Relaxed crystal structures

LiTlS2 (I-42d), relaxed in r2SCAN+rVV10:
{"group": "I-42d", "cell": {"a": 5.7, "c": 11.481}, "sites": [["Li", "4a", 0, 0, 0], ["Tl", "4b", 0, 0, 0.5], ["S", "8d", 0.2304, 0.25, 0.125]]}

LiTlZn2S4 (I-4), relaxed in r2SCAN+rVV10:
{"group": "I-4", "cell": {"a": 5.555, "c": 10.957}, "sites": [["Li", "2a", 0, 0, 0], ["Zn", "2b", 0, 0, 0.5], ["Zn", "2c", 0, 0.5, 0.25], ["Tl", "2d", 0, 0.5, 0.75], ["S", "8g", 0.2381, 0.2713, 0.1187]]}

NaTlCa2S4 (Cmmm), relaxed in r2SCAN+rVV10:
{"group": "Cmmm", "cell": {"a": 8.01, "b": 11.345, "c": 3.951}, "sites": [["Tl", "2a", 0, 0, 0], ["Na", "2b", 0.5, 0, 0], ["Ca", "4f", 0.25, 0.25, 0.5], ["S", "4h", 0.2337, 0, 0.5], ["S", "4i", 0, 0.2472, 0]]}

LiTlBe2S4 (I-4), relaxed in r2SCAN+rVV10:
{"group": "I-4", "cell": {"a": 5.361, "c": 10.071}, "sites": [["Li", "2a", 0, 0, 0], ["Be", "2b", 0, 0, 0.5], ["Be", "2c", 0, 0.5, 0.25], ["Tl", "2d", 0, 0.5, 0.75], ["S", "8g", 0.2369, 0.3052, 0.1174]]}

TlZn3PS3 (R3m), relaxed in r2SCAN+rVV10:
{"group": "R3m", "cell": {"a": 7.817, "c": 9.678}, "sites": [["Tl", "3a", 0, 0, 0], ["P", "3a", 0, 0, 0.2548], ["Zn", "9b", 0.1665, 0.8335, 0.3068], ["S", "9b", 0.8261, 0.1739, 0.8871]]}
